Relaxed structures from a DFT study of atomic H adsorbed on Ir(211)

They can include metastable forms and reference structures, such as a clean host or a free molecule. Learned potentials proposed many of the starting structures, and made any amorphous part.

A slab (HIr72), relaxed in rev-vdW-DF2 with the first 36 atoms held:
73
Lattice="10.5678 0 0 -2.1136 10.3543 0 0 0 22.5" pbc="T T F"
Ir 9.511 0.863 6
Ir 7.397 2.589 6
Ir 5.284 4.314 6
Ir 3.17 6.04 6
Ir 1.057 7.766 6
Ir -1.057 9.492 6
Ir 3.523 0 6.788
Ir 1.409 1.726 6.788
Ir -0.705 3.451 6.788
Ir 7.75 5.177 6.788
Ir 5.636 6.903 6.788
Ir 3.523 8.629 6.788
Ir 5.988 0.863 7.575
Ir 3.875 2.589 7.575
Ir 1.761 4.314 7.575
Ir -0.352 6.04 7.575
Ir 8.102 7.766 7.575
Ir 5.988 9.492 7.575
Ir 0 0 8.363
Ir 8.454 1.726 8.363
Ir 6.341 3.451 8.363
Ir 4.227 5.177 8.363
Ir 2.114 6.903 8.363
Ir 0 8.629 8.363
Ir 2.466 0.863 9.151
Ir 0.352 2.589 9.151
Ir 8.806 4.314 9.151
Ir 6.693 6.04 9.151
Ir 4.579 7.766 9.151
Ir 2.466 9.492 9.151
Ir 7.045 0 9.938
Ir 4.932 1.726 9.938
Ir 2.818 3.451 9.938
Ir 0.705 5.177 9.938
Ir -1.409 6.903 9.938
Ir 7.045 8.629 9.938
Ir 9.496 0.845 10.717
Ir 7.381 2.571 10.719
Ir 5.269 4.295 10.718
Ir 3.155 6.021 10.719
Ir 1.041 7.747 10.718
Ir -1.071 9.472 10.719
Ir 1.389 1.699 11.455
Ir 9.841 3.426 11.455
Ir 7.728 5.153 11.454
Ir 5.615 6.877 11.455
Ir 3.501 8.603 11.455
Ir 1.39 10.328 11.454
Ir 6.003 0.865 12.261
Ir 3.883 2.593 12.255
Ir 1.767 4.321 12.256
Ir -0.349 6.049 12.255
Ir 8.101 7.78 12.261
Ir 5.994 9.499 12.257
Ir 0.005 0.008 13.139
Ir 8.461 1.732 13.139
Ir 6.339 3.448 13.148
Ir 4.227 5.176 13.148
Ir 2.112 6.902 13.148
Ir -0.003 8.627 13.148
Ir 2.458 0.85 13.776
Ir 0.346 2.581 13.776
Ir 8.796 4.304 13.776
Ir 6.68 6.021 13.775
Ir 4.561 7.743 13.772
Ir 2.45 9.475 13.775
Ir 4.872 1.648 14.498
Ir 2.763 3.377 14.5
Ir 0.643 5.108 14.5
Ir 9.095 6.829 14.498
Ir 6.985 8.551 14.523
Ir 4.868 10.279 14.523
H 6.223 9.778 15.602

A slab (HIr72), relaxed in rev-vdW-DF2 with the first 36 atoms held:
73
Lattice="10.5678 0 0 -2.1136 10.3543 0 0 0 22.5" pbc="T T F"
Ir 9.511 0.863 6
Ir 7.397 2.589 6
Ir 5.284 4.314 6
Ir 3.17 6.04 6
Ir 1.057 7.766 6
Ir -1.057 9.492 6
Ir 3.523 0 6.788
Ir 1.409 1.726 6.788
Ir -0.705 3.451 6.788
Ir 7.75 5.177 6.788
Ir 5.636 6.903 6.788
Ir 3.523 8.629 6.788
Ir 5.988 0.863 7.575
Ir 3.875 2.589 7.575
Ir 1.761 4.314 7.575
Ir -0.352 6.04 7.575
Ir 8.102 7.766 7.575
Ir 5.988 9.492 7.575
Ir 0 0 8.363
Ir 8.454 1.726 8.363
Ir 6.341 3.451 8.363
Ir 4.227 5.177 8.363
Ir 2.114 6.903 8.363
Ir 0 8.629 8.363
Ir 2.466 0.863 9.151
Ir 0.352 2.589 9.151
Ir 8.806 4.314 9.151
Ir 6.693 6.04 9.151
Ir 4.579 7.766 9.151
Ir 2.466 9.492 9.151
Ir 7.045 0 9.938
Ir 4.932 1.726 9.938
Ir 2.818 3.451 9.938
Ir 0.705 5.177 9.938
Ir -1.409 6.903 9.938
Ir 7.045 8.629 9.938
Ir 9.495 0.844 10.722
Ir 7.381 2.57 10.717
Ir 5.269 4.296 10.72
Ir 3.155 6.022 10.72
Ir 1.042 7.746 10.717
Ir -1.072 9.472 10.722
Ir 1.386 1.698 11.453
Ir 9.841 3.427 11.456
Ir 7.728 5.151 11.456
Ir 5.615 6.877 11.456
Ir 3.501 8.602 11.456
Ir 1.389 10.328 11.456
Ir 5.998 0.865 12.259
Ir 3.877 2.596 12.255
Ir 1.768 4.318 12.255
Ir -0.352 6.05 12.259
Ir 8.11 7.775 12.257
Ir 5.996 9.501 12.257
Ir 8.455 1.731 13.148
Ir 6.339 3.446 13.144
Ir 4.227 5.178 13.147
Ir 2.108 6.9 13.144
Ir 0.005 8.63 13.148
Ir 8.45 10.349 13.147
Ir 2.451 0.852 13.774
Ir 0.345 2.572 13.774
Ir 8.792 4.301 13.776
Ir 6.683 6.025 13.781
Ir 4.567 7.753 13.781
Ir 2.455 9.475 13.776
Ir 4.868 1.649 14.498
Ir 2.758 3.377 14.504
Ir 0.642 5.099 14.498
Ir 9.109 6.823 14.502
Ir 6.975 8.543 14.519
Ir 4.863 10.29 14.502
H 7.497 9.182 15.901

A slab (HIr72), relaxed in rev-vdW-DF2 with the first 36 atoms held:
73
Lattice="10.5678 0 0 -2.1136 10.3543 0 0 0 22.5" pbc="T T F"
Ir 9.511 0.863 6
Ir 7.397 2.589 6
Ir 5.284 4.314 6
Ir 3.17 6.04 6
Ir 1.057 7.766 6
Ir -1.057 9.492 6
Ir 3.523 0 6.788
Ir 1.409 1.726 6.788
Ir -0.705 3.451 6.788
Ir 7.75 5.177 6.788
Ir 5.636 6.903 6.788
Ir 3.523 8.629 6.788
Ir 5.988 0.863 7.575
Ir 3.875 2.589 7.575
Ir 1.761 4.314 7.575
Ir -0.352 6.04 7.575
Ir 8.102 7.766 7.575
Ir 5.988 9.492 7.575
Ir 0 0 8.363
Ir 8.454 1.726 8.363
Ir 6.341 3.451 8.363
Ir 4.227 5.177 8.363
Ir 2.114 6.903 8.363
Ir 0 8.629 8.363
Ir 2.466 0.863 9.151
Ir 0.352 2.589 9.151
Ir 8.806 4.314 9.151
Ir 6.693 6.04 9.151
Ir 4.579 7.766 9.151
Ir 2.466 9.492 9.151
Ir 7.045 0 9.938
Ir 4.932 1.726 9.938
Ir 2.818 3.451 9.938
Ir 0.705 5.177 9.938
Ir -1.409 6.903 9.938
Ir 7.045 8.629 9.938
Ir 9.496 0.843 10.719
Ir 7.385 2.57 10.714
Ir 5.269 4.295 10.723
Ir 3.155 6.021 10.723
Ir 1.041 7.75 10.714
Ir -1.073 9.473 10.719
Ir 1.386 1.697 11.457
Ir 9.843 3.424 11.455
Ir 7.728 5.15 11.453
Ir 5.608 6.869 11.463
Ir 3.501 8.602 11.453
Ir 1.386 10.329 11.455
Ir 5.993 0.87 12.249
Ir -0.346 6.046 12.249
Ir 3.877 2.592 12.255
Ir 1.764 4.317 12.255
Ir 8.105 7.772 12.255
Ir 5.994 9.496 12.255
Ir 0.002 0.002 13.146
Ir 8.446 1.723 13.143
Ir 6.352 3.449 13.145
Ir 2.109 6.913 13.145
Ir -0.001 8.62 13.143
Ir 4.239 5.192 13.188
Ir 2.457 0.842 13.78
Ir 0.334 2.576 13.78
Ir 8.802 4.298 13.777
Ir 6.701 6.034 13.779
Ir 4.572 7.772 13.779
Ir 2.45 9.484 13.777
Ir 4.882 1.648 14.497
Ir 2.746 3.363 14.497
Ir 0.638 5.113 14.497
Ir 9.107 6.83 14.498
Ir 6.99 8.561 14.502
Ir 4.871 10.289 14.498
H 3.862 4.729 14.873

A slab (HIr72), relaxed in rev-vdW-DF2 with the first 36 atoms held:
73
Lattice="10.5678 0 0 -2.1136 10.3543 0 0 0 22.5" pbc="T T F"
Ir 9.511 0.863 6
Ir 7.397 2.589 6
Ir 5.284 4.314 6
Ir 3.17 6.04 6
Ir 1.057 7.766 6
Ir -1.057 9.492 6
Ir 3.523 0 6.788
Ir 1.409 1.726 6.788
Ir -0.705 3.451 6.788
Ir 7.75 5.177 6.788
Ir 5.636 6.903 6.788
Ir 3.523 8.629 6.788
Ir 5.988 0.863 7.575
Ir 3.875 2.589 7.575
Ir 1.761 4.314 7.575
Ir -0.352 6.04 7.575
Ir 8.102 7.766 7.575
Ir 5.988 9.492 7.575
Ir 0 0 8.363
Ir 8.454 1.726 8.363
Ir 6.341 3.451 8.363
Ir 4.227 5.177 8.363
Ir 2.114 6.903 8.363
Ir 0 8.629 8.363
Ir 2.466 0.863 9.151
Ir 0.352 2.589 9.151
Ir 8.806 4.314 9.151
Ir 6.693 6.04 9.151
Ir 4.579 7.766 9.151
Ir 2.466 9.492 9.151
Ir 7.045 0 9.938
Ir 4.932 1.726 9.938
Ir 2.818 3.451 9.938
Ir 0.705 5.177 9.938
Ir -1.409 6.903 9.938
Ir 7.045 8.629 9.938
Ir 9.496 0.845 10.717
Ir 7.382 2.573 10.721
Ir 5.271 4.296 10.721
Ir 3.156 6.022 10.717
Ir 1.043 7.748 10.719
Ir -1.071 9.474 10.719
Ir 7.731 5.154 11.449
Ir 1.392 1.695 11.46
Ir 9.84 3.426 11.453
Ir 5.616 6.875 11.453
Ir 3.496 8.606 11.46
Ir 1.386 10.326 11.465
Ir 5.99 0.867 12.253
Ir 3.878 2.591 12.254
Ir 1.764 4.318 12.251
Ir -0.35 6.045 12.254
Ir 8.106 7.768 12.254
Ir 5.992 9.495 12.251
Ir 8.455 1.724 13.149
Ir 4.225 5.177 13.149
Ir 2.111 6.899 13.144
Ir -0.01 8.617 13.133
Ir 8.45 10.351 13.144
Ir 6.337 3.447 13.171
Ir 2.417 0.859 13.8
Ir 0.341 2.577 13.778
Ir 8.791 4.296 13.774
Ir 6.678 6.021 13.774
Ir 4.571 7.752 13.778
Ir 2.472 9.443 13.8
Ir 4.9 1.687 14.501
Ir 2.752 3.406 14.498
Ir 0.641 5.107 14.496
Ir 9.093 6.822 14.502
Ir 6.989 8.552 14.496
Ir 4.9 10.28 14.498
H 3.753 0.282 15.055
